Relaxed structures from a DFT study of these cases:
- GaCl3 adsorbed on a full inhibitor layer of butanethiol (bound by BuSH → C4H9S* + ½ H2; 5.9 per nm²) on bare Mo(110)
- the reaction [C4H9S]* + GaCl3 → Cl* + [C4H9S]GaCl2* at a full inhibitor layer of butanethiol (bound by BuSH → C4H9S* + ½ H2; 5.9 per nm²) on bare Mo(110)
- the reaction GaCl3 → GaCl2* + Cl* at a full inhibitor layer of butanethiol (bound by BuSH → C4H9S* + ½ H2; 5.9 per nm²) on bare Mo(110)
- GaCl3 adsorbed on a full inhibitor layer of butanethiol (bound by BuSH → C4H9S* + ½ H2; 5.9 per nm²), less one molecule per cell, on bare Mo(110)
- the reaction GaCl3 → GaCl2* + Cl* at a full inhibitor layer of butanethiol (bound by BuSH → C4H9S* + ½ H2; 5.9 per nm²), less one molecule per cell, on bare Mo(110)
- the reaction [C4H9S]* + GaCl3 → Cl* + [C4H9S]GaCl2* at a full inhibitor layer of butanethiol (bound by BuSH → C4H9S* + ½ H2; 5.9 per nm²), less one molecule per cell, on bare Mo(110)

They can include metastable forms and reference structures, such as a clean host or a free molecule. Learned potentials proposed many of the starting structures, and made any amorphous part.

A slab (C28ClH63Mo88S7), relaxed in r2SCAN+rVV10 with the first 44 atoms held:
187
Lattice="12.9631 0 0 -6.1003 11.8623 0 0 0 30" pbc="T T F"
Mo 6.482 0 6
Mo 9.15 0.539 6
Mo 11.819 1.078 6
Mo 1.525 1.618 6
Mo 4.194 2.157 6
Mo 6.863 2.696 6
Mo 9.532 3.235 6
Mo -0.762 3.774 6
Mo 1.906 4.314 6
Mo 4.575 4.853 6
Mo 7.244 5.392 6
Mo -3.05 5.931 6
Mo -0.381 6.47 6
Mo 2.288 7.01 6
Mo 4.957 7.549 6
Mo 7.625 8.088 6
Mo -2.669 8.627 6
Mo 0 9.166 6
Mo 2.669 9.706 6
Mo 5.338 10.245 6
Mo -4.957 10.784 6
Mo -2.288 11.323 6
Mo 0 0 8.223
Mo 2.669 0.539 8.223
Mo 5.338 1.078 8.223
Mo 8.007 1.618 8.223
Mo 10.676 2.157 8.223
Mo 0.381 2.696 8.223
Mo 3.05 3.235 8.223
Mo 5.719 3.774 8.223
Mo 8.388 4.314 8.223
Mo -1.906 4.853 8.223
Mo 0.763 5.392 8.223
Mo 3.431 5.931 8.223
Mo 6.1 6.47 8.223
Mo 8.769 7.01 8.223
Mo -1.525 7.549 8.223
Mo 1.144 8.088 8.223
Mo 3.813 8.627 8.223
Mo 6.482 9.166 8.223
Mo -3.813 9.706 8.223
Mo -1.144 10.245 8.223
Mo 1.525 10.784 8.223
Mo 4.194 11.323 8.223
Mo 9.158 0.528 10.436
Mo -0.756 3.746 10.45
Mo 4.566 4.872 10.418
Mo 7.262 5.379 10.449
Mo 2.307 7.005 10.424
Mo 4.954 7.552 10.437
Mo 7.609 8.115 10.419
Mo -2.646 8.619 10.449
Mo 2.636 9.724 10.428
Mo 5.347 10.237 10.439
Mo -2.294 11.32 10.419
Mo 6.473 0.019 10.495
Mo 11.82 1.094 10.451
Mo 1.539 1.613 10.468
Mo 4.193 2.163 10.473
Mo 6.88 2.719 10.463
Mo 9.509 3.228 10.504
Mo 1.906 4.299 10.488
Mo -3.044 5.924 10.452
Mo -0.363 6.466 10.47
Mo -0.017 9.149 10.463
Mo -4.957 10.784 10.468
Mo 8.756 7.046 12.544
Mo 2.681 0.57 12.615
Mo 5.294 1.05 12.584
Mo 10.688 2.133 12.646
Mo 3.118 3.323 12.647
Mo 5.706 3.775 12.593
Mo -1.818 4.853 12.561
Mo 0.799 5.419 12.582
Mo 3.423 5.918 12.649
Mo 6.113 6.495 12.562
Mo 1.132 8.086 12.622
Mo 3.786 8.64 12.558
Mo -3.826 9.752 12.607
Mo -1.168 10.256 12.627
Mo 1.498 10.789 12.626
Mo 4.19 11.329 12.592
Mo 6.818 11.821 12.609
Mo 8.019 1.605 12.747
Mo -1.565 7.513 12.749
Mo 6.458 9.151 12.657
Mo 0.36 2.651 12.765
Mo 8.463 4.388 12.776
S 9.835 5.93 14.349
S 7.115 3.112 14.392
S 4.667 7.316 14.353
S -0.313 8.828 14.414
S -5.292 10.364 14.446
S 2.778 11.841 14.497
Cl 2.254 2.123 14.607
S -1.139 2.754 14.731
H 11.684 0.421 15.403
H 5.726 0.896 15.392
H 2.148 9.753 15.492
H 7.005 8.448 15.724
H -0.595 6.211 15.839
C 2.158 10.769 15.897
C 11.744 1.361 15.959
H 4.774 2.25 15.97
H 1.028 6.833 15.965
C 7.214 9.479 16.022
C 6.892 2.529 16.137
H 8.29 6.168 16.131
H 1.131 11.078 16.1
C 5.661 1.65 16.195
H 3.99 5.068 16.229
C 9.368 5.981 16.15
C 4.268 7.19 16.16
H 3.201 7.42 16.222
C -0.488 8.324 16.201
H 9.307 3.851 16.321
H 7.807 1.985 16.385
C 0.025 6.916 16.406
H -1.548 8.435 16.44
H 6.292 9.946 16.379
H 0.799 0.91 16.541
H 10.779 1.521 16.451
H 5.64 5.584 16.531
H -3.094 6.852 16.579
H -3.712 9.162 16.558
H -1.736 11.153 16.629
C 4.591 5.831 16.74
H 4.831 7.988 16.653
H 6.806 3.417 16.767
H 0.078 9.057 16.783
H 4.082 10.616 16.811
H -2.162 4.562 16.87
C 9.716 4.702 16.877
C -0.099 1.349 16.985
C -4.625 9.546 17.03
C 3.057 10.865 17.111
H 3.358 0.572 17.286
H 0.167 2.373 17.263
H -4.416 10.59 17.288
H 9.191 0.033 17.487
C 5.479 0.923 17.523
H -0.132 4.386 17.541
C -1.829 11.859 17.461
H 1.533 4.931 17.565
H 6.384 0.35 17.757
H 2.499 8.913 17.823
C 0.072 6.508 17.875
C 0.556 5.073 18.036
H 7.788 7.715 18.02
H 6.184 11.391 17.993
C 12.48 0.576 18.246
C 4.333 5.798 18.244
C 2.611 9.925 18.229
H 5.359 1.648 18.335
C 9.198 4.691 18.311
H 8.109 4.828 18.306
H -0.925 6.613 18.321
C 8.035 8.748 18.295
H 3.89 3.681 18.352
H 3.307 6.13 18.44
H 0.725 7.195 18.426
H -1.955 11.288 18.384
H 9.141 2.535 18.509
H 11.534 0.97 18.636
H 1.616 10.223 18.582
H 5.573 4.079 18.7
H 4.988 6.523 18.741
C 4.541 4.412 18.838
H -2.859 8.353 18.808
H 7.141 9.159 18.778
H 9.608 5.55 18.855
H 1.545 0.276 18.963
C 9.558 3.399 19.033
H 10.643 3.268 19.071
H 0.636 4.781 19.085
H 4.584 9.585 19.056
C 0.587 0.653 19.328
C -3.763 8.755 19.275
C 3.593 9.904 19.393
H 0.744 1.689 19.642
H -3.537 9.772 19.604
H 3.702 10.898 19.834
H 4.329 4.394 19.909
H 9.181 3.385 20.056
H 0.312 0.072 20.211
H -3.976 8.157 20.163
H 3.271 9.218 20.179

A molecule (C4Cl2GaH9S), relaxed in r2SCAN+rVV10:
17
C4Cl2GaH9S
C 0.759 -0.938 2.342
C -0.123 -1.087 1.11
C 0.408 -0.293 -0.079
C -0.478 -0.45 -1.301
S 0.148 0.439 -2.784
H 1.773 -1.293 2.144
H 0.828 0.108 2.647
H 0.366 -1.506 3.185
H -1.14 -0.753 1.339
H -0.2 -2.145 0.835
H 0.469 0.767 0.191
H 1.426 -0.614 -0.322
H -1.498 -0.123 -1.095
H -0.524 -1.493 -1.62
Ga -0.499 2.442 -2.346
Cl -0.023 4.071 -3.608
Cl -1.692 2.866 -0.637
